Relaxed structures from a DFT study of a Si vacancy near the interface of Si3N4 on Si(001)

They can include metastable forms and reference structures, such as a clean host or a free molecule. Learned potentials proposed many of the starting structures, and made any amorphous part.

A periodic cell (H18N72Si162, charge +1, net moment 1 μB), relaxed in r2SCAN:
252
Lattice="11.5491 0 0 0 11.5491 0 0.5542 0.4135 28.1478" pbc="T T T"
N 6.85 3.519 0.049
Si 6.548 8.927 0.049
N 11.394 5.018 0.102
N 6.538 10.614 0.163
H 0.078 5.992 0.252
N 4.02 3.922 0.47
N 4.132 0.201 0.585
Si 9.707 0.432 0.817
Si 9.912 4.548 0.978
Si 9.706 8.456 0.971
Si 2.463 3.447 1.145
Si 5.618 3.779 1.224
Si 2.786 7.704 1.331
Si 2.528 11.5 1.251
Si 5.602 11.374 1.441
Si 5.181 7.808 1.543
Si 9.96 2.364 2.225
Si 2.1 5.646 2.351
Si 9.751 6.382 2.378
Si 5.848 5.794 2.526
Si 9.607 10.177 2.505
Si 5.983 1.887 2.577
Si 2.133 9.607 2.6
Si 2.258 1.795 2.71
Si 5.625 9.618 2.978
Si 8.027 2.148 3.722
Si 0.166 6.062 3.705
Si 0.204 2.134 3.798
Si 7.848 6.045 3.765
Si 0.077 9.857 3.796
Si 3.924 5.75 3.913
Si 7.767 9.838 3.94
Si 4.139 1.867 4.052
Si 3.743 9.62 4.316
Si 0.169 4.128 5.117
Si 7.932 4.074 5.102
Si 0.149 0.212 5.202
Si 7.875 0.258 5.218
Si 0.134 7.896 5.202
Si 7.778 7.884 5.225
Si 4.072 3.888 5.285
Si 3.786 7.564 5.496
Si 3.988 11.615 5.5
Si 2.084 3.883 6.476
Si 9.823 4.075 6.515
Si 9.731 7.883 6.529
Si 9.789 0.186 6.595
Si 6.04 4.004 6.554
Si 5.87 7.823 6.606
Si 2 0.153 6.682
Si 6.002 0.164 6.681
Si 1.811 7.616 6.897
Si 9.814 2.164 7.901
Si 6.016 5.915 7.937
Si 9.863 5.992 7.897
Si 9.789 9.784 7.946
Si 2.047 2.121 7.996
Si 5.988 2.127 7.972
Si 2.029 9.715 8
Si 5.957 9.743 7.977
Si 0.401 6.173 9.023
Si 4.025 2.136 9.284
Si 7.921 2.154 9.306
Si 11.692 2.214 9.327
Si 7.949 5.957 9.311
Si 4.003 9.777 9.295
Si 7.874 9.753 9.334
Si 4.168 5.932 9.368
Si 11.691 9.825 9.365
Si 0.291 4.24 10.543
Si 4.017 0.182 10.594
Si 7.896 0.196 10.598
Si 11.713 0.253 10.627
Si 4.016 4.038 10.682
Si 7.917 4.077 10.693
Si 7.882 7.833 10.723
Si 4.004 7.862 10.688
Si 11.755 7.864 10.682
Si 2.104 0.231 11.95
Si 5.956 0.235 11.913
Si 5.959 4.1 12.034
Si 9.901 4.155 11.974
Si 9.803 11.709 11.961
Si 2.119 4.119 12.063
Si 5.934 7.834 12.088
Si 9.822 7.798 12.066
Si 2.115 7.852 12.108
Si 9.857 2.135 13.198
Si 2.147 2.138 13.329
Si 5.895 2.139 13.303
Si 9.819 9.777 13.323
Si 2.079 9.878 13.318
Si 5.982 9.883 13.263
Si 5.887 5.925 13.547
Si 9.828 5.939 13.552
Si 2.151 5.954 13.586
Si 7.897 2.075 14.479
Si 11.739 2.048 14.578
Si 4.053 10.037 14.561
Si 7.882 9.749 14.651
Si 11.716 9.792 14.703
Si 4.031 2.222 14.772
Si 7.832 5.86 14.89
Si 11.773 5.941 14.972
Si 4.033 5.942 15.106
Si 7.873 11.756 15.871
Si 4.124 8.236 15.964
Si 11.647 11.744 16.002
Si 4.017 0.302 16.106
Si 7.878 3.763 16.062
Si 11.727 3.809 16.088
Si 7.784 7.879 16.123
Si 11.844 7.992 16.235
Si 4.003 3.822 16.567
H 9.613 9.798 17.123
Si 9.689 0.689 17.27
Si 9.806 3.168 17.273
Si 9.746 8.31 17.302
Si 5.917 8.543 17.447
Si 2.363 8.689 17.391
Si 6.046 11.727 17.354
Si 1.997 11.8 17.39
Si 6.182 3.232 17.634
Si 1.815 3.32 17.727
N 6.109 10.154 18.133
N 2.11 10.258 18.247
N 6.292 1.561 18.438
N 1.634 1.65 18.471
N 2.776 7.441 18.54
N 5.657 7.402 18.733
H 6.409 6.727 18.848
N 9.815 4.004 18.865
N 6.66 4.343 18.937
N 1.345 4.531 18.937
H 11.591 7.186 18.891
H 6.83 10.12 18.865
N 4.028 5.107 19.431
Si 4.186 6.843 19.404
N 11.133 9.891 19.431
Si 9.928 11.155 19.392
Si 1.36 7.338 19.535
Si 9.823 8.714 19.614
Si 8.235 4.07 19.665
Si 11.339 4.253 19.758
Si 1.246 10.155 19.786
Si 0.788 1.372 20.042
N 8.75 10.079 20.12
N 10.673 0.878 20.202
Si 6.424 1.687 20.208
Si 5.379 4.306 20.184
Si 2.479 4.898 20.261
H 10.051 1.659 20.38
N 1.64 8.739 20.543
N 7.834 2.619 20.602
N 5.114 2.707 20.693
N 0.511 2.927 20.653
N 1.75 6.337 20.813
N 1.594 11.54 20.802
H 4.004 10.25 20.875
N 9.298 7.76 20.984
H 6.13 8.671 21.033
N 8.399 5.046 21.082
N 4.162 7.176 21.183
N 10.957 5.065 21.271
N 5.999 0.562 21.501
Si 2.584 7.73 21.527
H 6.525 5.795 21.609
Si 8.351 9.218 21.6
N 5.787 5.104 21.665
Si 9.6 6.149 21.683
N 6.625 9.221 21.734
N 3.095 4.375 21.81
N 3.991 10.396 21.886
Si 11.25 3.48 22.042
Si 8.304 3.584 21.987
Si 4.892 1.796 22.152
Si 4.289 5.705 22.212
Si 2.655 11.475 22.228
Si 5.704 10.573 22.292
N 3.176 1.576 22.357
N 9.786 2.766 22.377
H 11.588 8.764 22.493
Si 2.506 3.105 22.831
H 11.017 11.554 22.81
N 11.302 7.966 23.049
N 2.408 8.076 23.114
N 0.822 3.032 23.215
N 8.961 9.535 23.237
N 9.285 6.411 23.419
N 7.991 3.801 23.7
N 5.439 2.023 23.822
Si 9.813 8.078 23.832
N 2.095 10.838 23.806
N 10.886 11.513 23.821
N 8.218 0.936 23.869
Si 9.102 2.405 23.899
N 4.216 5.94 23.919
Si 1.101 7.423 23.93
N 6.05 10.815 24.007
N 1.354 5.781 24.088
H 4.431 7.916 24.242
Si 9.222 11.073 24.191
Si 2.665 9.244 24.316
N 3.078 3.52 24.375
Si 6.584 0.872 24.455
H 0.588 5.267 24.514
Si 8.384 5.318 24.476
Si 2.82 5.194 24.745
N 4.296 8.815 24.696
Si 11.981 2.736 24.839
Si 0.796 11.532 24.777
N 7.036 6.291 24.891
Si 5.489 5.629 25.022
N 10.273 2.503 25.07
Si 4.459 2.785 25.071
N 1.401 8.426 25.326
Si 5.55 9.762 25.289
N 1.285 1.478 25.541
N 10.091 8.387 25.559
N 5.233 4.126 25.797
N 11.937 4.078 25.904
N 8.803 10.828 25.874
N 9.1 4.873 26.015
N 6.568 0.988 26.207
Si 10.296 3.713 26.247
N 11.886 10.704 26.152
N 3.916 1.723 26.325
N 6.975 8.828 26.295
Si 11.658 9.025 26.261
Si 6.76 7.062 26.449
Si 8.813 9.213 26.361
N 2.805 5.325 26.489
N 4.741 10.565 26.531
N 5.184 6.507 26.577
Si 2.295 1.706 26.946
Si 5.022 0.62 27.009
H 4.017 10.025 26.986
Si 4.432 5.05 27.072
Si 7.987 11.919 27.058
Si 1.406 4.567 27.16
H 10.242 3.241 27.63
Si 8.569 5.069 27.683
N 7.775 6.569 27.703
Si 11.988 11.059 27.829
N 9.021 1.306 27.934
N 2.04 3.171 27.946
N 11.594 9.235 28.033
N 2.022 11.872 28.009
H 7.742 2.964 28.142
H 8.379 7.296 28.077
H 2.946 8.302 28.053
N 8.832 8.986 28.073

A periodic cell (H18N72Si162, charge +1, net moment 1 μB), relaxed in r2SCAN:
252
Lattice="11.5491 0 0 0 11.5491 0 0.5542 0.4135 28.1478" pbc="T T T"
N 6.873 3.525 0.032
Si 6.568 8.945 0.035
N 11.413 5.021 0.103
N 6.567 10.634 0.128
H 0.103 5.994 0.258
N 4.045 3.93 0.466
N 4.164 0.219 0.577
Si 9.728 0.444 0.806
Si 9.93 4.554 0.979
Si 9.725 8.465 0.969
Si 2.489 3.45 1.143
Si 5.648 3.792 1.212
Si 2.557 11.511 1.238
Si 2.821 7.714 1.325
Si 5.652 11.407 1.413
Si 5.218 7.828 1.542
Si 9.982 2.365 2.224
Si 2.134 5.652 2.342
Si 9.777 6.387 2.382
Si 5.892 5.802 2.506
Si 9.636 10.189 2.5
Si 6.002 1.91 2.576
Si 2.17 9.625 2.577
Si 2.28 1.797 2.707
Si 5.717 9.667 2.932
Si 8.049 2.14 3.72
Si 0.198 6.049 3.705
Si 0.223 2.145 3.8
Si 7.88 6.04 3.774
Si 0.111 9.877 3.775
Si 3.973 5.76 3.885
Si 7.82 9.83 3.966
Si 4.157 1.918 4.058
Si 3.842 9.72 4.226
Si 0.199 4.117 5.126
Si 7.957 4.062 5.1
Si 0.17 0.219 5.201
Si 7.893 0.254 5.233
Si 0.168 7.911 5.153
Si 4.068 3.92 5.298
Si 3.951 7.678 5.322
Si 7.841 7.86 5.262
Si 4.008 0.109 5.496
Si 6.049 3.994 6.546
Si 9.842 4.046 6.522
Si 9.81 0.172 6.603
Si 2.105 4.023 6.593
Si 2.044 7.838 6.641
Si 5.904 7.797 6.639
Si 9.809 7.859 6.559
Si 2.018 0.197 6.691
Si 6.008 0.158 6.693
Si 9.813 2.142 7.92
Si 6.033 5.858 7.949
Si 9.823 5.944 7.919
Si 2.04 2.145 7.994
Si 5.984 2.128 7.976
Si 1.992 5.925 7.973
Si 5.963 9.728 7.987
Si 2.058 9.768 7.983
Si 9.799 9.766 7.957
Si 7.911 2.143 9.318
Si 4.014 2.221 9.277
Si 7.903 5.936 9.332
Si 4.005 9.729 9.304
Si 7.877 9.731 9.344
Si 11.684 2.151 9.352
Si 11.707 5.935 9.381
Si 11.706 9.746 9.357
Si 4.008 0.199 10.588
Si 7.888 0.178 10.601
Si 11.706 0.178 10.626
Si 4.002 4.205 10.619
Si 7.892 4.055 10.72
Si 3.955 7.795 10.723
Si 7.859 7.815 10.741
Si 11.705 4.053 10.755
Si 11.7 7.832 10.764
Si 2.099 0.22 11.946
Si 5.939 0.226 11.907
Si 5.905 4.133 12.008
Si 9.79 11.673 11.968
Si 2.124 4.138 12.063
Si 9.794 4.072 12.107
Si 2.088 7.83 12.141
Si 5.892 7.793 12.079
Si 9.773 7.785 12.121
Si 2.158 2.132 13.322
Si 5.855 2.143 13.28
Si 9.799 2.059 13.268
Si 2.065 9.878 13.329
Si 5.947 9.866 13.251
Si 9.782 9.764 13.356
Si 2.124 5.941 13.621
Si 5.874 5.916 13.571
Si 9.792 5.921 13.603
Si 7.834 2.041 14.509
Si 11.732 2.045 14.576
Si 4.036 10.024 14.568
Si 7.84 9.737 14.661
Si 11.695 9.785 14.712
Si 4.019 2.211 14.78
Si 7.803 5.851 14.927
Si 11.748 5.931 14.999
Si 4.017 5.931 15.123
Si 7.828 11.73 15.898
Si 4.114 8.227 15.975
Si 11.644 11.741 16.005
Si 4.007 0.291 16.113
Si 7.86 3.747 16.074
Si 11.716 3.797 16.097
Si 7.762 7.875 16.144
Si 11.833 7.989 16.248
Si 3.994 3.814 16.577
H 9.597 9.798 17.12
Si 9.672 0.681 17.264
Si 9.793 3.157 17.275
Si 9.733 8.311 17.305
Si 2.354 8.686 17.399
Si 6.023 11.71 17.382
Si 1.988 11.794 17.396
Si 5.902 8.538 17.466
Si 6.171 3.223 17.644
Si 1.809 3.314 17.732
N 6.069 10.143 18.173
N 2.107 10.255 18.254
N 6.278 1.556 18.449
N 1.631 1.646 18.474
N 2.767 7.437 18.546
N 5.652 7.383 18.738
H 6.388 6.686 18.817
N 9.809 3.997 18.864
N 6.654 4.339 18.94
N 1.341 4.53 18.936
H 11.582 7.182 18.9
H 6.793 10.108 18.901
N 4.022 5.101 19.432
Si 4.178 6.836 19.407
N 11.13 9.893 19.429
Si 9.924 11.156 19.391
Si 1.353 7.334 19.542
Si 9.82 8.716 19.613
Si 8.231 4.069 19.666
Si 11.335 4.249 19.755
Si 1.242 10.153 19.792
Si 0.786 1.371 20.045
N 8.748 10.08 20.119
N 10.67 0.879 20.197
Si 6.423 1.687 20.214
Si 5.375 4.305 20.188
Si 2.475 4.895 20.265
H 10.049 1.659 20.384
N 1.633 8.736 20.548
N 7.834 2.619 20.605
N 5.113 2.707 20.697
N 0.513 2.927 20.654
N 1.749 6.335 20.818
N 1.59 11.539 20.807
H 4.011 10.257 20.869
N 9.3 7.761 20.982
H 6.129 8.658 21.045
N 8.4 5.048 21.081
N 4.161 7.176 21.182
N 10.958 5.067 21.265
N 6 0.562 21.501
Si 2.583 7.73 21.529
H 6.526 5.797 21.603
Si 8.353 9.217 21.6
N 5.787 5.107 21.663
Si 9.602 6.15 21.678
N 6.627 9.218 21.736
N 3.098 4.377 21.812
N 3.994 10.397 21.881
Si 11.256 3.485 22.042
Si 8.309 3.586 21.988
Si 4.894 1.796 22.154
Si 4.292 5.708 22.213
Si 2.659 11.475 22.229
Si 5.707 10.572 22.29
N 3.179 1.576 22.359
N 9.792 2.77 22.374
H 11.602 8.769 22.492
Si 2.513 3.107 22.834
H 11.037 11.558 22.803
N 11.315 7.971 23.047
N 2.419 8.078 23.116
N 0.828 3.04 23.216
N 8.972 9.538 23.23
N 9.295 6.415 23.413
N 8.001 3.806 23.701
N 5.449 2.031 23.814
Si 9.825 8.081 23.827
N 2.106 10.838 23.806
N 10.901 11.518 23.813
N 8.23 0.94 23.856
Si 9.113 2.41 23.897
N 4.224 5.946 23.918
Si 1.112 7.427 23.931
N 6.06 10.821 24.001
N 1.363 5.784 24.091
H 4.445 7.921 24.243
Si 9.236 11.077 24.177
Si 2.677 9.246 24.317
Si 6.597 0.88 24.442
N 3.088 3.525 24.375
H 0.598 5.271 24.518
Si 8.397 5.324 24.473
Si 2.83 5.2 24.746
N 4.309 8.821 24.694
Si 11.992 2.739 24.839
Si 0.808 11.535 24.775
N 7.049 6.298 24.886
Si 5.501 5.637 25.018
N 10.283 2.508 25.069
Si 4.474 2.792 25.067
N 1.415 8.429 25.327
Si 5.566 9.768 25.285
N 1.3 1.481 25.535
N 10.107 8.391 25.554
N 5.247 4.134 25.792
N 11.952 4.078 25.906
N 8.821 10.834 25.857
N 9.12 4.886 26.008
N 11.898 10.708 26.15
N 6.589 1.004 26.19
Si 10.31 3.72 26.245
N 3.934 1.727 26.316
N 6.993 8.836 26.287
Si 11.673 9.029 26.261
Si 6.776 7.071 26.444
Si 8.832 9.221 26.354
N 2.82 5.332 26.489
N 4.762 10.575 26.526
N 5.2 6.515 26.573
Si 2.315 1.711 26.939
Si 5.047 0.631 27
H 4.04 10.038 26.987
Si 8.014 11.933 27.032
Si 4.449 5.058 27.07
Si 1.423 4.569 27.161
H 10.247 3.255 27.629
Si 8.591 5.081 27.677
N 7.795 6.578 27.695
Si 12.011 11.064 27.826
N 9.049 1.315 27.914
N 2.063 3.175 27.942
H 2.988 8.309 28.045
N 11.615 9.238 28.032
N 2.046 11.877 27.998
H 7.764 2.97 28.121
H 8.393 7.307 28.073
N 8.853 8.997 28.066

A periodic cell (H18N72Si162, charge +2), relaxed in r2SCAN:
252
Lattice="11.5491 0 0 0 11.5491 0 0.5542 0.4135 28.1478" pbc="T T T"
N 6.858 3.519 0.04
Si 6.551 8.943 0.033
N 11.403 5.022 0.102
H 0.068 6.006 0.222
N 6.55 10.631 0.155
N 4.027 3.928 0.465
N 4.141 0.212 0.584
Si 9.713 0.448 0.8
Si 9.914 4.557 0.965
Si 9.707 8.469 0.962
Si 2.47 3.451 1.131
Si 5.627 3.787 1.207
Si 2.535 11.513 1.239
Si 2.796 7.715 1.314
Si 5.618 11.396 1.429
Si 5.191 7.823 1.534
Si 9.954 2.378 2.217
Si 2.104 5.652 2.321
Si 9.751 6.392 2.362
Si 5.873 5.8 2.494
Si 9.607 10.196 2.489
Si 5.977 1.911 2.585
Si 2.135 9.618 2.579
Si 2.257 1.808 2.704
Si 5.663 9.639 2.958
Si 8.025 2.157 3.721
Si 0.169 6.063 3.672
Si 0.2 2.14 3.786
Si 7.858 6.048 3.757
Si 0.078 9.884 3.765
Si 3.946 5.756 3.861
Si 7.79 9.842 3.948
Si 4.121 1.915 4.064
Si 3.769 9.697 4.261
Si 0.139 4.141 5.097
Si 7.916 4.08 5.101
Si 0.147 7.906 5.143
Si 0.147 0.223 5.194
Si 7.882 0.265 5.216
Si 7.837 7.879 5.228
Si 4.044 3.946 5.309
Si 3.932 7.614 5.361
Si 3.995 0.103 5.503
Si 2.024 3.95 6.487
Si 9.805 4.057 6.512
Si 9.788 7.868 6.542
Si 9.793 0.18 6.596
Si 6.023 4.017 6.559
Si 1.986 7.824 6.622
Si 5.928 7.845 6.599
Si 1.998 0.197 6.671
Si 6.01 0.179 6.679
Si 9.805 2.152 7.907
Si 5.986 5.928 7.938
Si 9.862 5.96 7.904
Si 9.802 9.773 7.944
Si 5.979 2.138 7.975
Si 2.028 2.165 8.003
Si 2.06 9.745 7.991
Si 5.973 9.756 7.974
Si 0.276 5.979 9.234
Si 4.013 2.145 9.281
Si 7.909 2.148 9.31
Si 11.672 2.157 9.345
Si 7.93 5.955 9.324
Si 7.886 9.747 9.334
Si 4.022 9.786 9.296
Si 4.161 5.96 9.417
Si 11.706 9.765 9.351
Si 4.01 0.188 10.595
Si 7.892 0.187 10.599
Si 11.716 0.19 10.628
Si 3.978 4.035 10.691
Si 0.228 4.108 10.67
Si 7.894 4.065 10.701
Si 0.222 7.826 10.708
Si 7.884 7.831 10.731
Si 4 7.888 10.715
Si 5.949 0.231 11.912
Si 2.101 0.211 11.956
Si 5.935 4.104 12.039
Si 9.834 4.104 12.045
Si 9.799 11.68 11.96
Si 2.107 4.088 12.111
Si 2.118 7.838 12.139
Si 5.94 7.83 12.102
Si 9.82 7.776 12.082
Si 9.833 2.083 13.233
Si 5.879 2.131 13.304
Si 9.814 9.761 13.335
Si 2.073 9.869 13.335
Si 5.974 9.883 13.27
Si 2.147 2.104 13.354
Si 2.146 5.938 13.613
Si 5.877 5.921 13.559
Si 9.819 5.924 13.576
Si 7.87 2.05 14.497
Si 11.731 2.03 14.592
Si 4.048 10.026 14.573
Si 7.873 9.733 14.657
Si 11.709 9.781 14.715
Si 4.028 2.207 14.789
Si 7.82 5.85 14.905
Si 11.765 5.93 14.991
Si 4.029 5.931 15.127
Si 7.858 11.734 15.887
Si 4.122 8.227 15.975
Si 11.637 11.731 16.017
Si 4.016 0.288 16.12
Si 7.873 3.749 16.067
Si 11.723 3.796 16.095
Si 7.777 7.869 16.134
Si 11.839 7.984 16.247
Si 4.001 3.811 16.58
H 9.608 9.792 17.116
Si 9.68 0.682 17.277
Si 9.801 3.159 17.278
Si 9.741 8.306 17.308
Si 2.36 8.684 17.399
Si 6.038 11.71 17.373
Si 1.992 11.792 17.399
Si 5.913 8.533 17.46
Si 6.18 3.221 17.641
Si 1.811 3.312 17.734
N 6.099 10.14 18.154
N 2.106 10.252 18.252
N 6.292 1.552 18.442
N 1.63 1.644 18.473
N 2.771 7.434 18.542
N 5.656 7.384 18.733
H 6.399 6.697 18.834
N 9.811 3.999 18.863
N 6.657 4.337 18.936
N 1.342 4.527 18.935
H 11.586 7.179 18.894
H 6.816 10.106 18.891
N 4.024 5.099 19.429
Si 4.182 6.834 19.406
N 11.127 9.89 19.432
Si 9.922 11.153 19.401
Si 1.355 7.331 19.54
Si 9.818 8.714 19.619
Si 8.233 4.068 19.667
Si 11.336 4.25 19.757
Si 1.24 10.15 19.792
Si 0.784 1.369 20.047
N 8.744 10.078 20.123
N 10.668 0.878 20.203
Si 6.425 1.683 20.213
Si 5.376 4.301 20.184
Si 2.477 4.893 20.263
H 10.046 1.658 20.39
N 1.635 8.733 20.545
N 7.833 2.617 20.604
N 5.112 2.702 20.69
N 0.51 2.926 20.654
N 1.75 6.332 20.815
N 1.589 11.537 20.805
H 4.003 10.247 20.873
N 9.295 7.76 20.985
N 8.398 5.046 21.081
H 6.119 8.65 21.055
N 4.162 7.174 21.18
N 10.956 5.065 21.267
N 5.999 0.559 21.502
Si 2.583 7.727 21.528
H 6.525 5.791 21.603
Si 8.345 9.215 21.603
N 5.787 5.101 21.662
Si 9.599 6.148 21.68
N 6.621 9.216 21.739
N 3.098 4.372 21.81
N 3.989 10.394 21.884
Si 11.25 3.482 22.042
Si 8.303 3.585 21.988
Si 4.89 1.794 22.15
Si 4.291 5.703 22.21
Si 2.655 11.474 22.228
Si 5.702 10.57 22.291
N 3.175 1.574 22.358
N 9.786 2.768 22.377
H 11.592 8.769 22.492
Si 2.507 3.104 22.831
H 11.021 11.558 22.805
N 11.305 7.97 23.047
N 2.411 8.077 23.114
N 0.822 3.035 23.214
N 8.961 9.536 23.236
N 9.288 6.413 23.416
N 7.992 3.804 23.701
N 5.44 2.028 23.817
Si 9.815 8.08 23.828
N 2.097 10.838 23.806
N 10.889 11.518 23.815
N 8.22 0.939 23.864
Si 9.104 2.409 23.899
N 4.218 5.943 23.916
Si 1.103 7.425 23.927
N 6.049 10.819 24.006
N 1.356 5.783 24.084
H 4.433 7.92 24.245
Si 9.225 11.077 24.183
Si 2.666 9.245 24.314
Si 6.586 0.877 24.446
N 3.079 3.523 24.375
H 0.588 5.267 24.501
Si 8.387 5.323 24.471
Si 2.822 5.198 24.739
N 4.297 8.819 24.699
Si 11.981 2.739 24.836
Si 0.798 11.535 24.771
N 7.04 6.298 24.889
Si 5.492 5.634 25.016
N 10.274 2.505 25.072
Si 4.464 2.791 25.066
N 1.403 8.426 25.326
Si 5.551 9.768 25.286
N 1.287 1.481 25.537
N 10.094 8.39 25.557
N 5.238 4.132 25.793
N 11.94 4.081 25.9
N 8.81 10.835 25.869
N 9.105 4.88 26.012
N 11.889 10.707 26.148
N 6.573 0.995 26.2
Si 10.3 3.72 26.243
N 3.921 1.728 26.321
N 6.98 8.836 26.294
Si 11.661 9.028 26.256
Si 6.764 7.068 26.444
Si 8.819 9.22 26.354
N 2.808 5.331 26.485
N 4.752 10.568 26.537
N 5.188 6.514 26.574
Si 2.3 1.712 26.936
Si 5.029 0.627 27.001
H 4.012 10.036 26.976
Si 7.995 11.93 27.043
Si 4.436 5.057 27.064
Si 1.41 4.572 27.152
H 10.251 3.259 27.632
Si 8.571 5.077 27.674
N 7.776 6.575 27.702
Si 11.994 11.065 27.82
N 9.026 1.321 27.922
N 2.044 3.176 27.941
H 2.958 8.319 28.037
N 11.6 9.242 28.032
N 2.026 11.881 28.005
H 7.751 2.965 28.124
H 8.383 7.303 28.071
N 8.835 8.995 28.068
